Relaxed point defects in Ba2Ga2Se5 (Pbca)

Each is one defect in a periodic cell, named by the atoms that it adds and removes. Nearby atoms may have rearranged, and its site needn't be the most stable one. Unless it was free, the lattice is the bulk crystal's, which may come from another functional.

One interstitial Ba atom (Ba17Ga16Se40, charge +2), loosely relaxed in r2SCAN+rVV10:
73
Lattice="-12.0082 0 0 0 0 -12.8931 0 -13.3424 0" pbc="T T T"
Ba -6.009 -4.109 -12.713
Ba -0.017 -10.835 -12.625
Se -2.814 -4.04 -12.581
Ga -3.44 -13.08 -12.538
Ga -2.583 -6.375 -12.425
Se -0.534 -7.525 -11.702
Se -5.249 -0.852 -11.398
Se -9.201 -12.84 -11.276
Se -8.846 -6.095 -11.319
Se -1.33 -0.238 -11.237
Se -4.418 -7.276 -10.948
Ga -11.044 -5.99 -10.467
Ga -6.955 -12.764 -10.384
Se -6.363 -10.503 -10.175
Se -0.053 -3.927 -10.024
Ba -3.315 -10.391 -9.907
Ba -9.2 -9.25 -9.885
Ba -9.068 -2.601 -9.887
Se -6.084 -3.778 -9.556
Ba -3.049 -2.527 -9.528
Se -0.182 -10.424 -9.235
Ga -5.457 -5.988 -9.08
Ga -0.787 -12.706 -8.95
Ba -1.788 -7.261 -8.864
Se -10.755 -6.946 -8.127
Se -7.237 -0.389 -8.141
Se -3.047 -12.887 -8.001
Se -6.896 -7.585 -8.022
Se -11.22 -0.875 -7.989
Se -3.652 -5.271 -7.591
Ga -9.332 -13.041 -7.019
Ga -8.613 -6.336 -6.933
Ba -6.061 -10.787 -6.843
Se -9.23 -10.692 -6.785
Se -8.749 -3.999 -6.767
Ba -11.918 -4.001 -6.671
Se -3.239 -9.172 -6.602
Ba -5.868 -2.715 -6.24
Se -2.682 -2.613 -6.052
Ba -11.956 -9.292 -6.019
Ga -3.563 -6.958 -5.783
Ga -2.629 -0.321 -5.73
Se -0.732 -12.444 -4.942
Se -1.322 -6.398 -4.872
Se -4.846 -13.035 -4.843
Se -9.16 -7.318 -4.788
Se -8.956 -0.648 -4.816
Se -5.367 -5.875 -4.692
Ga -11.207 -0.684 -3.904
Ga -6.927 -7.451 -3.829
Se -6.097 -9.63 -3.693
Se -11.917 -2.89 -3.579
Ba -9.06 -10.86 -3.409
Ba -8.935 -4.099 -3.431
Ba -3.048 -10.763 -3.283
Ba -2.957 -4.103 -3.043
Se -5.943 -2.892 -2.917
Se -0.101 -9.556 -2.814
Ga -0.789 -7.33 -2.6
Ga -5.29 -0.665 -2.621
Se -2.974 -0.693 -1.789
Se -10.815 -13.06 -1.685
Se -3.072 -7.289 -1.699
Se -11.201 -5.781 -1.652
Se -7.286 -6.406 -1.649
Se -6.839 -12.512 -1.514
Ga -9.422 -7.048 -0.619
Ga -8.699 -0.401 -0.591
Ba -6.057 -9.192 -0.38
Se -9.253 -9.389 -0.328
Se -8.851 -2.744 -0.329
Ba -0.047 -2.525 -0.332
Se -3.277 -10.737 -0.097

One interstitial Ba atom (Ba17Ga16Se40, charge +1, atomic moments summing to 0.6 μB), loosely relaxed in r2SCAN+rVV10:
73
Lattice="-12.0082 0 0 0 0 -12.8931 0 -13.3424 0" pbc="T T T"
Ba -6.01 -4.09 -12.683
Ga -3.431 -13.115 -12.612
Ba -0.018 -10.808 -12.606
Se -2.814 -4.079 -12.602
Ga -2.603 -6.442 -12.48
Se -0.52 -7.535 -11.724
Se -5.255 -0.848 -11.397
Se -9.241 -12.833 -11.264
Se -8.802 -6.081 -11.314
Se -1.344 -0.21 -11.221
Se -4.415 -7.295 -10.957
Ga -11.029 -5.992 -10.487
Ga -6.979 -12.776 -10.387
Se -6.383 -10.503 -10.185
Ba -3.322 -10.479 -9.965
Se -0.026 -3.908 -10.046
Ba -9.214 -9.222 -9.86
Ba -9.055 -2.591 -9.867
Ba -3.038 -2.528 -9.553
Se -6.067 -3.772 -9.529
Se -0.194 -10.407 -9.214
Ga -5.471 -6.021 -9.069
Ga -0.767 -12.709 -8.924
Ba -1.806 -7.308 -8.919
Se -10.775 -6.927 -8.113
Se -7.227 -0.382 -8.123
Se -3.043 -12.898 -7.971
Se -6.94 -7.603 -7.961
Se -11.189 -0.878 -7.96
Se -3.602 -5.286 -7.61
Ga -9.308 -13.055 -6.973
Ba -6.072 -10.764 -6.857
Ga -8.659 -6.366 -6.874
Se -9.233 -10.695 -6.758
Ba -11.929 -3.994 -6.705
Se -8.752 -4.013 -6.737
Se -3.228 -9.183 -6.596
Ba -5.874 -2.721 -6.242
Ba -11.945 -9.27 -6.02
Se -2.693 -2.616 -6.044
Ga -3.541 -6.955 -5.797
Ga -2.641 -0.325 -5.699
Se -0.72 -12.443 -4.955
Se -4.877 -13.024 -4.869
Se -1.296 -6.386 -4.887
Se -8.942 -0.639 -4.752
Se -9.185 -7.316 -4.702
Se -5.373 -5.878 -4.727
Ga -11.209 -0.675 -3.881
Ga -6.92 -7.444 -3.815
Se -6.097 -9.628 -3.692
Se -11.924 -2.886 -3.582
Ba -9.051 -10.845 -3.387
Ba -8.941 -4.091 -3.412
Ba -3.046 -10.744 -3.321
Ba -2.971 -4.107 -3.056
Se -5.949 -2.889 -2.914
Se -0.091 -9.554 -2.818
Ga -5.297 -0.657 -2.651
Ga -0.78 -7.322 -2.617
Se -2.957 -0.682 -1.904
Se -3.084 -7.286 -1.808
Se -10.834 -13.038 -1.664
Se -7.258 -6.394 -1.636
Se -11.196 -5.775 -1.637
Se -6.84 -12.514 -1.502
Ga -9.403 -7.037 -0.607
Ga -8.713 -0.387 -0.575
Ba -6.039 -9.184 -0.375
Se -9.238 -9.381 -0.316
Se -8.863 -2.733 -0.318
Ba -0.065 -2.51 -0.318
Se -3.262 -10.741 -0.155

One interstitial Ga atom (Ba16Ga17Se40, charge +3), loosely relaxed in r2SCAN+rVV10:
73
Lattice="-12.0082 0 0 0 0 -12.8931 0 -13.3424 0" pbc="T T T"
Ga -1.74 -6.21 -12.889
Se -2.727 -4.115 -12.675
Ba -5.944 -3.934 -12.654
Se -3.064 -10.639 -12.611
Ba -11.871 -10.775 -12.442
Ga -3.291 -12.982 -12.337
Se -8.899 -8.864 -12.33
Se -5.153 -0.845 -11.362
Se -9.034 -12.751 -11.317
Se -0.703 -7.611 -11.313
Se -5.205 -6.903 -11.309
Se -9.017 -5.527 -11.286
Se -1.192 -0.301 -11.197
Ga -7.507 -7.34 -10.774
Ga -6.754 -12.697 -10.383
Ga -11.282 -6.015 -10.222
Se -6.078 -10.46 -10.129
Se -11.961 -3.795 -10.103
Ba -9.023 -2.427 -9.86
Ba -3.14 -9.177 -9.56
Ba -2.964 -2.588 -9.531
Ba -9.196 -10.062 -9.371
Se -5.97 -3.698 -9.296
Se -0.263 -10.47 -9.157
Ga -5.23 -5.879 -9.03
Ga -0.905 -12.711 -8.937
Se -7.046 -7.482 -8.302
Se -10.761 -7.16 -8.185
Se -3.002 -6.103 -8.195
Se -3.159 -12.829 -8.083
Se -7.284 -0.249 -8.116
Se -11.26 -0.866 -7.955
Ga -8.799 -6.29 -7.026
Ga -9.405 -13.107 -6.878
Ba -5.952 -10.866 -6.77
Ba -0.004 -4.106 -6.83
Se -8.828 -3.962 -6.805
Se -9.22 -10.781 -6.382
Se -3.191 -9.417 -6.206
Se -2.819 -2.752 -6.205
Ba -6.013 -2.506 -6.15
Ba -0.007 -9.307 -6.036
Ga -3.379 -7.089 -5.968
Ga -2.668 -0.413 -5.888
Se -5.303 -5.884 -5.134
Se -0.792 -12.533 -4.971
Se -1.212 -6.409 -4.914
Se -4.762 -13.042 -4.757
Se -9.084 -7.286 -4.842
Se -8.953 -0.716 -4.707
Ga -6.821 -7.368 -3.973
Ga -11.264 -0.706 -3.888
Se -6.024 -9.553 -3.675
Se -11.982 -2.921 -3.644
Ba -8.988 -4.057 -3.458
Ba -8.907 -10.891 -3.276
Ba -2.998 -4.16 -3.175
Ba -2.912 -10.866 -3.06
Se -5.932 -2.909 -2.884
Ga -0.768 -7.449 -2.766
Se -11.86 -9.586 -2.7
Ga -5.191 -0.706 -2.562
Se -10.815 -12.995 -1.673
Se -2.958 -7.337 -1.735
Se -7.261 -6.335 -1.714
Se -2.941 -0.642 -1.634
Se -6.743 -12.529 -1.47
Se -11.385 -5.828 -1.474
Ga -8.677 -0.37 -0.644
Ba -5.837 -9.328 -0.475
Ga -9.341 -6.75 -0.536
Ba -0.057 -2.456 -0.395
Se -8.846 -2.687 -0.349

One interstitial Ga atom (Ba16Ga17Se40, charge +1), relaxed in r2SCAN+rVV10:
73
Lattice="-12.0082 0 0 0 0 -12.8931 0 -13.3424 0" pbc="T T T"
Se -2.748 -3.934 -12.658
Ba -0.028 -10.808 -12.553
Se -3.208 -10.647 -12.599
Ba -5.951 -4.025 -12.607
Ga -2.499 -6.258 -12.442
Ga -3.344 -12.994 -12.345
Se -0.773 -7.542 -11.38
Se -9.081 -5.73 -11.387
Se -5.198 -0.863 -11.38
Se -9.048 -12.775 -11.255
Se -4.676 -6.886 -11.254
Se -1.218 -0.323 -11.24
Ga -7.228 -7.517 -10.827
Ga -6.78 -12.72 -10.33
Ga -11.283 -6.008 -10.29
Se -6.065 -10.503 -10.05
Se -11.967 -3.786 -10.054
Ba -8.993 -2.532 -9.848
Ba -9.187 -9.694 -9.726
Ba -3.084 -9.229 -9.507
Ba -2.954 -2.539 -9.509
Se -5.919 -3.738 -9.279
Se -0.189 -10.487 -9.233
Ga -0.845 -12.72 -8.988
Ga -5.089 -5.892 -8.978
Se -10.717 -7.076 -8.168
Se -3.103 -12.781 -8.097
Se -6.8 -7.457 -8.117
Se -2.876 -6.078 -8.09
Se -7.253 -0.327 -8.094
Se -11.239 -0.875 -7.965
Ga -9.384 -13.046 -6.956
Ga -8.665 -6.297 -7.028
Ba -6.016 -10.832 -6.77
Ba -12.001 -4.141 -6.794
Se -8.806 -3.964 -6.762
Se -9.241 -10.7 -6.632
Se -3.229 -9.383 -6.177
Se -2.788 -2.718 -6.177
Ba -0.034 -9.257 -6.09
Ba -5.992 -2.548 -6.105
Ga -3.349 -7.045 -5.892
Ga -2.654 -0.374 -5.893
Se -5.225 -5.833 -4.981
Se -0.8 -12.509 -4.928
Se -4.78 -13.049 -4.787
Se -9.018 -7.279 -4.836
Se -1.215 -6.394 -4.819
Se -8.95 -0.632 -4.759
Ga -6.769 -7.347 -3.89
Ga -11.23 -0.686 -3.895
Se -6.075 -9.57 -3.645
Se -11.929 -2.907 -3.642
Ba -8.953 -4.115 -3.406
Ba -9.041 -10.787 -3.337
Ba -3.043 -10.812 -3.063
Ba -2.948 -4.118 -3.103
Se -0.075 -9.589 -2.812
Se -5.915 -2.903 -2.838
Ga -0.784 -7.371 -2.596
Ga -5.21 -0.681 -2.56
Se -10.801 -13.026 -1.664
Se -3.041 -7.265 -1.68
Se -2.95 -0.598 -1.656
Se -7.217 -6.38 -1.64
Se -11.232 -5.82 -1.584
Se -6.78 -12.481 -1.538
Ga -9.388 -7.006 -0.609
Ga -8.651 -0.33 -0.604
Ba -6.009 -9.301 -0.369
Ba -11.964 -2.544 -0.364
Se -8.771 -2.659 -0.312
Se -9.259 -9.324 -0.21

One interstitial Ga atom (Ba16Ga17Se40, charge +2, atomic moments summing to 0.6 μB), relaxed in r2SCAN+rVV10:
73
Lattice="-12.0082 0 0 0 0 -12.8931 0 -13.3424 0" pbc="T T T"
Ga -1.654 -6.186 -12.88
Se -2.661 -4.08 -12.653
Ba -0.05 -10.828 -12.566
Se -3.224 -10.633 -12.612
Ba -5.898 -3.969 -12.623
Ga -3.365 -12.979 -12.345
Se -9.084 -12.775 -11.271
Se -0.692 -7.616 -11.261
Se -8.969 -5.847 -11.323
Se -5.204 -0.829 -11.343
Se -4.944 -6.832 -11.22
Se -1.249 -0.315 -11.232
Ga -7.172 -7.478 -10.536
Ga -6.822 -12.687 -10.347
Ga -11.201 -6.048 -10.209
Se -6.15 -10.43 -10.078
Se -11.897 -3.827 -10.102
Ba -8.981 -2.497 -9.845
Ba -9.29 -9.732 -9.721
Ba -3.162 -9.179 -9.546
Ba -2.926 -2.574 -9.52
Se -5.927 -3.666 -9.267
Se -0.286 -10.489 -9.238
Ga -0.906 -12.727 -8.976
Ga -5.12 -5.817 -8.949
Se -3.157 -12.813 -8.093
Se -10.705 -7.092 -8.098
Se -2.901 -6.067 -8.115
Se -7.267 -0.29 -8.109
Se -6.806 -7.412 -8.023
Se -11.261 -0.867 -7.988
Ga -9.404 -13.043 -6.97
Ga -8.707 -6.273 -6.942
Ba -6.033 -10.842 -6.774
Ba -11.989 -4.088 -6.811
Se -8.802 -3.942 -6.743
Se -9.255 -10.699 -6.637
Se -3.261 -9.382 -6.205
Se -2.801 -2.733 -6.184
Ba -0.071 -9.32 -6.113
Ba -5.995 -2.507 -6.114
Ga -3.37 -7.049 -5.916
Ga -2.678 -0.389 -5.891
Se -5.24 -5.833 -4.991
Se -0.816 -12.534 -4.941
Se -1.199 -6.389 -4.9
Se -4.793 -13.042 -4.776
Se -9.058 -7.264 -4.769
Se -8.959 -0.635 -4.777
Ga -6.792 -7.329 -3.877
Ga -11.234 -0.694 -3.904
Se -6.061 -9.543 -3.646
Se -11.939 -2.917 -3.634
Ba -9.005 -10.81 -3.359
Ba -8.962 -4.065 -3.39
Ba -3.036 -10.837 -3.07
Ba -2.954 -4.129 -3.125
Se -5.917 -2.904 -2.853
Se -0.032 -9.636 -2.846
Ga -0.805 -7.451 -2.766
Ga -5.219 -0.68 -2.558
Se -10.789 -13.017 -1.684
Se -2.96 -7.308 -1.674
Se -7.264 -6.336 -1.638
Se -2.964 -0.618 -1.639
Se -6.785 -12.495 -1.516
Se -11.375 -5.883 -1.464
Ga -9.374 -7.044 -0.584
Ga -8.661 -0.354 -0.605
Ba -6.006 -9.271 -0.403
Ba -12.002 -2.458 -0.38
Se -8.795 -2.69 -0.299
Se -9.235 -9.348 -0.2

Se in place of one Ba atom (Ba15Ga16Se41, charge +2), loosely relaxed in r2SCAN+rVV10:
72
Lattice="-12.0082 0 0 0 0 -12.8931 0 -13.3424 0" pbc="T T T"
Se -3.171 -10.618 -12.586
Ba -6.018 -4.208 -12.589
Se -2.804 -3.962 -12.617
Ba -11.981 -10.783 -12.505
Ga -3.222 -12.947 -12.405
Ga -2.666 -6.314 -12.355
Se -5.544 -0.582 -11.939
Se -0.845 -7.586 -11.423
Se -9.009 -6.43 -11.403
Se -9.199 -12.686 -11.204
Se -4.762 -6.938 -11.184
Se -1.27 -0.358 -11.193
Ga -11.231 -6.126 -10.387
Ga -6.946 -12.564 -10.299
Se -6.091 -10.411 -10.111
Se -11.85 -3.875 -10.148
Ba -8.987 -2.525 -9.817
Ba -9.102 -9.341 -9.735
Ba -2.824 -2.711 -9.459
Ba -3.048 -9.19 -9.411
Se -5.893 -3.656 -9.355
Se -0.141 -10.467 -9.203
Ga -5.238 -5.908 -8.992
Ga -0.825 -12.683 -8.925
Se -7.179 -0.322 -8.165
Se -3.112 -12.831 -8.104
Se -10.818 -7.024 -8.134
Se -2.991 -6.046 -8.067
Se -6.824 -7.46 -8.035
Se -11.222 -0.865 -7.946
Ga -8.692 -6.283 -7.073
Ga -9.345 -12.977 -6.996
Ba -6.051 -10.825 -6.792
Se -9.176 -10.656 -6.755
Ba -11.973 -4.163 -6.778
Se -8.786 -3.935 -6.809
Se -2.779 -2.723 -6.122
Ba -5.986 -2.565 -6.117
Se -3.277 -9.392 -6.045
Ba -11.898 -9.306 -5.928
Ga -3.385 -7.041 -5.875
Ga -2.625 -0.376 -5.877
Se -0.795 -12.474 -4.925
Se -9.178 -7.192 -4.876
Se -5.271 -5.901 -4.881
Se -4.789 -13.017 -4.755
Se -1.265 -6.398 -4.802
Se -8.842 -0.595 -4.822
Ga -6.986 -7.335 -3.975
Ga -11.106 -0.586 -3.971
Se -11.909 -2.776 -3.641
Se -6.394 -9.676 -3.543
Ba -8.984 -4.019 -3.472
Ba -2.924 -4.147 -3.07
Ba -3.002 -10.791 -3.026
Se -5.897 -2.897 -2.789
Se -0.087 -9.56 -2.691
Se -8.491 -10.665 -2.645
Ga -0.898 -7.394 -2.569
Ga -5.064 -0.738 -2.603
Se -10.621 -12.828 -1.77
Se -7.293 -6.34 -1.76
Se -3.171 -7.243 -1.664
Se -2.828 -0.603 -1.677
Se -11.308 -5.79 -1.64
Se -6.526 -12.673 -0.965
Ga -9.44 -6.988 -0.812
Se -9.071 -9.444 -0.616
Ga -8.812 -0.371 -0.483
Ba -0.013 -2.531 -0.385
Ba -5.891 -9.069 -0.28
Se -8.819 -2.704 -0.258

Se in place of one Ba atom (Ba15Ga16Se41, charge +4), loosely relaxed in r2SCAN+rVV10:
72
Lattice="-12.0082 0 0 0 0 -12.8931 0 -13.3424 0" pbc="T T T"
Ba -5.964 -4.208 -12.592
Se -2.754 -4.02 -12.576
Ba -11.891 -10.803 -12.537
Se -3.08 -10.594 -12.503
Ga -3.208 -12.919 -12.397
Ga -2.643 -6.373 -12.296
Se -5.526 -0.566 -11.932
Se -0.788 -7.685 -11.375
Se -9.008 -6.19 -11.434
Se -9.194 -12.677 -11.214
Se -1.218 -0.328 -11.209
Se -4.741 -6.987 -11.126
Ga -11.241 -6.133 -10.366
Ga -6.958 -12.551 -10.325
Se -11.884 -3.913 -10.11
Se -6.035 -10.431 -10.048
Ba -8.876 -9.052 -10.038
Ba -8.967 -2.659 -9.877
Ba -2.83 -2.725 -9.468
Ba -3.009 -9.203 -9.34
Se -5.883 -3.673 -9.333
Se -11.766 -10.667 -8.952
Ga -5.213 -5.912 -8.967
Ga -0.835 -12.89 -8.907
Se -10.77 -7.112 -8.15
Se -7.202 -0.311 -8.178
Se -3.091 -12.766 -8.137
Se -6.821 -7.454 -7.996
Se -2.981 -6.073 -8.024
Se -11.312 -1.135 -7.989
Se -9.889 -10.916 -7.495
Ga -9.429 -13.298 -7.172
Ga -8.703 -6.28 -7.044
Ba -0.014 -4.268 -6.757
Se -8.824 -3.931 -6.783
Ba -6.311 -10.721 -6.704
Se -2.783 -2.673 -6.133
Ba -5.989 -2.563 -6.11
Se -3.38 -9.409 -6.022
Ga -2.652 -0.333 -5.879
Ga -3.438 -7.044 -5.834
Ba -11.98 -9.183 -5.749
Se -0.802 -12.408 -4.992
Se -9.157 -7.29 -4.886
Se -5.29 -5.866 -4.857
Se -8.862 -0.23 -4.895
Se -4.808 -12.965 -4.78
Se -1.328 -6.403 -4.728
Ga -11.128 -0.503 -4
Ga -6.971 -7.315 -3.949
Se -11.847 -2.715 -3.686
Se -6.376 -9.656 -3.515
Ba -8.979 -4.055 -3.458
Ba -2.992 -10.807 -2.985
Ba -2.918 -4.094 -3.045
Se -5.909 -2.863 -2.802
Se -8.479 -10.597 -2.591
Se -0.077 -9.547 -2.616
Ga -5.047 -0.72 -2.622
Ga -0.917 -7.387 -2.491
Se -10.585 -12.801 -1.795
Se -7.264 -6.326 -1.744
Se -2.814 -0.595 -1.664
Se -3.181 -7.246 -1.615
Se -11.331 -5.761 -1.623
Se -6.487 -12.666 -0.947
Ga -9.425 -6.907 -0.809
Se -9.05 -9.359 -0.585
Ga -8.788 -0.364 -0.495
Ba -11.99 -2.563 -0.394
Ba -5.811 -9.085 -0.291
Se -8.777 -2.69 -0.289

Se in place of one Ba atom (Ba15Ga16Se41, charge -2), relaxed in r2SCAN+rVV10:
72
Lattice="-12.0082 0 0 0 0 -12.8931 0 -13.3424 0" pbc="T T T"
Se -2.797 -3.983 -12.585
Ba -6.024 -4.168 -12.521
Ga -2.566 -6.335 -12.356
Se -3.541 -10.877 -12.339
Ga -3.354 -13.251 -12.23
Se -0.692 -7.471 -11.377
Se -4.731 -7.036 -11.289
Se -8.927 -6.078 -11.271
Se -5.282 -1.01 -11.286
Se -9.062 -12.769 -11.192
Se -1.252 -0.405 -11.146
Ga -11.203 -5.924 -10.355
Ga -6.813 -12.714 -10.335
Se -6.136 -10.476 -10.094
Se -11.882 -3.696 -10.072
Ba -9.235 -9.355 -9.987
Ba -8.925 -2.525 -9.836
Ba -2.91 -9.263 -9.592
Ba -2.97 -2.642 -9.451
Se -5.938 -3.865 -9.227
Se -0.081 -10.508 -9.144
Ga -0.813 -12.691 -8.979
Ga -5.214 -6.089 -9.044
Se -2.938 -6.078 -8.165
Se -3.085 -12.799 -8.053
Se -6.827 -7.597 -8.061
Se -10.737 -6.934 -8.131
Se -7.218 -0.311 -8.06
Se -11.186 -0.853 -7.942
Ga -8.605 -6.323 -7.032
Ga -9.353 -12.981 -6.944
Ba -5.955 -10.787 -6.817
Ba -11.944 -4.059 -6.797
Se -9.163 -10.639 -6.706
Se -8.746 -3.97 -6.729
Se -3.179 -9.343 -6.186
Ba -11.986 -9.159 -6.174
Se -2.774 -2.698 -6.11
Ba -5.973 -2.52 -6.058
Ga -3.318 -7.001 -5.941
Ga -2.637 -0.339 -5.83
Se -5.179 -5.8 -4.962
Se -0.768 -12.488 -4.889
Se -8.997 -7.254 -4.823
Se -1.218 -6.279 -4.842
Se -4.753 -12.995 -4.72
Se -8.939 -0.604 -4.74
Ga -6.741 -7.333 -3.912
Ga -11.194 -0.623 -3.756
Se -6.027 -9.554 -3.644
Se -11.913 -2.864 -3.619
Ba -9.031 -10.79 -3.364
Ba -8.956 -4.105 -3.387
Se -11.922 -9.437 -3.033
Ba -2.944 -4.101 -3.033
Ba -2.857 -10.725 -2.912
Se -5.922 -2.889 -2.786
Ga -0.72 -7.308 -2.617
Ga -5.225 -0.654 -2.514
Se -2.994 -7.212 -1.707
Se -7.229 -6.351 -1.688
Se -10.843 -12.928 -1.574
Se -11.185 -5.768 -1.55
Se -2.962 -0.627 -1.614
Se -6.804 -12.496 -1.462
Ga -9.389 -7.064 -0.568
Ga -8.736 -0.314 -0.549
Ba -6.144 -9.199 -0.388
Se -9.347 -9.394 -0.345
Se -8.815 -2.68 -0.293
Ba -0.009 -2.485 -0.341
Se -1.355 -10.456 -0.167

Se in place of one Ba atom (Ba15Ga16Se41, charge -4), loosely relaxed in r2SCAN+rVV10:
72
Lattice="-12.0082 0 0 0 0 -12.8931 0 -13.3424 0" pbc="T T T"
Se -3.174 -10.626 -12.657
Ba -11.942 -10.816 -12.585
Ba -5.964 -4.207 -12.577
Se -2.799 -3.911 -12.518
Ga -3.29 -12.981 -12.374
Ga -2.775 -6.278 -12.322
Se -0.855 -7.472 -11.426
Se -5.166 -0.838 -11.432
Se -8.96 -12.7 -11.167
Se -4.851 -7.032 -11.186
Se -9.039 -5.958 -11.215
Se -1.193 -0.351 -11.247
Ga -6.698 -12.664 -10.304
Ga -11.289 -6.007 -10.271
Se -6.003 -10.434 -10.087
Ba -8.997 -9.159 -9.904
Se -11.954 -3.778 -9.944
Ba -8.954 -2.527 -9.826
Ba -3 -9.227 -9.494
Ba -2.978 -2.518 -9.487
Se -0.082 -10.452 -9.303
Se -5.923 -3.795 -9.273
Ga -0.76 -12.681 -9.014
Ga -5.226 -6.019 -8.981
Se -3.066 -12.751 -8.17
Se -10.854 -7.023 -8.07
Se -2.954 -6.056 -8.118
Se -7.059 -0.399 -8.136
Se -6.807 -7.527 -7.954
Se -11.187 -0.859 -7.96
Se -9.089 -10.764 -7.203
Ga -9.216 -13.085 -6.997
Ga -8.69 -6.328 -7.015
Se -8.803 -3.986 -6.808
Ba -6.029 -10.781 -6.703
Ba -11.998 -4.08 -6.643
Se -3.094 -9.36 -6.211
Se -2.837 -2.698 -6.198
Ba -6.018 -2.611 -6.047
Ba -11.697 -9.439 -5.905
Ga -3.277 -7.017 -5.882
Ga -2.734 -0.327 -5.9
Se -0.911 -12.495 -4.994
Se -5.17 -5.815 -4.914
Se -8.751 -0.865 -4.925
Se -4.853 -13.063 -4.781
Se -9.05 -7.199 -4.806
Se -1.232 -6.392 -4.717
Ga -6.79 -7.364 -3.909
Se -10.025 -11.191 -3.822
Ga -10.917 -0.138 -3.781
Se -6.057 -9.556 -3.668
Se -11.838 -2.568 -3.65
Ba -8.989 -4.024 -3.402
Ba -2.98 -10.769 -3.137
Ba -2.825 -4.009 -3.067
Se -5.858 -2.926 -2.771
Se -11.959 -9.619 -2.73
Ga -5.274 -0.652 -2.494
Ga -1.013 -7.491 -2.349
Se -6.911 -12.464 -1.68
Se -7.296 -6.346 -1.67
Se -2.958 -0.577 -1.694
Se -3.447 -7.016 -1.604
Se -11.233 -5.771 -1.617
Se -10.902 -13.317 -1.299
Ga -9.436 -6.956 -0.551
Ba -6.078 -9.278 -0.473
Ga -8.646 -0.298 -0.506
Ba -11.888 -2.785 -0.29
Se -9.242 -9.271 -0.208
Se -8.667 -2.675 -0.208

Se in place of one Ba atom (Ba15Ga16Se41, charge +3, atomic moments summing to 0.6 μB), loosely relaxed in r2SCAN+rVV10:
72
Lattice="-12.0082 0 0 0 0 -12.8931 0 -13.3424 0" pbc="T T T"
Ba -5.986 -4.215 -12.58
Se -2.772 -4.003 -12.591
Ba -11.935 -10.802 -12.506
Se -3.123 -10.61 -12.545
Ga -3.209 -12.939 -12.403
Ga -2.648 -6.357 -12.329
Se -5.53 -0.574 -11.936
Se -0.8 -7.633 -11.395
Se -9 -6.249 -11.425
Se -9.187 -12.678 -11.207
Se -1.24 -0.351 -11.204
Se -4.734 -6.976 -11.146
Ga -11.231 -6.116 -10.368
Ga -6.944 -12.561 -10.301
Se -6.051 -10.423 -10.071
Se -11.875 -3.887 -10.121
Ba -8.969 -9.142 -9.968
Ba -8.974 -2.606 -9.846
Ba -2.826 -2.712 -9.452
Ba -3.003 -9.223 -9.359
Se -5.882 -3.678 -9.336
Se -11.945 -10.55 -9.066
Ga -5.219 -5.923 -8.976
Ga -0.813 -12.762 -8.924
Se -7.18 -0.333 -8.169
Se -3.094 -12.791 -8.128
Se -10.795 -7.076 -8.141
Se -6.834 -7.461 -8.021
Se -2.984 -6.072 -8.034
Se -11.277 -1.013 -7.978
Se -9.562 -10.79 -7.222
Ga -9.395 -13.156 -7.108
Ga -8.704 -6.283 -7.058
Ba -12.007 -4.222 -6.769
Se -8.811 -3.935 -6.789
Ba -6.267 -10.745 -6.732
Se -2.782 -2.698 -6.122
Ba -5.984 -2.571 -6.109
Se -3.369 -9.413 -6.023
Ga -2.644 -0.352 -5.888
Ba -11.967 -9.238 -5.814
Ga -3.424 -7.053 -5.847
Se -0.8 -12.447 -4.958
Se -9.169 -7.25 -4.881
Se -5.286 -5.877 -4.87
Se -8.839 -0.409 -4.856
Se -4.805 -12.978 -4.778
Se -1.307 -6.405 -4.765
Ga -6.978 -7.32 -3.963
Ga -11.111 -0.543 -3.984
Se -11.875 -2.746 -3.667
Se -6.388 -9.664 -3.516
Ba -8.98 -4.035 -3.462
Ba -2.919 -4.125 -3.056
Ba -2.99 -10.805 -3.005
Se -5.9 -2.877 -2.792
Se -8.487 -10.623 -2.607
Se -0.082 -9.556 -2.639
Ga -5.054 -0.723 -2.626
Ga -0.908 -7.394 -2.532
Se -10.608 -12.822 -1.774
Se -7.276 -6.334 -1.752
Se -2.822 -0.602 -1.676
Se -3.177 -7.249 -1.645
Se -11.322 -5.774 -1.635
Se -6.496 -12.669 -0.95
Ga -9.431 -6.934 -0.805
Se -9.061 -9.385 -0.595
Ga -8.793 -0.364 -0.486
Ba -11.999 -2.555 -0.388
Ba -5.84 -9.073 -0.282
Se -8.79 -2.695 -0.272
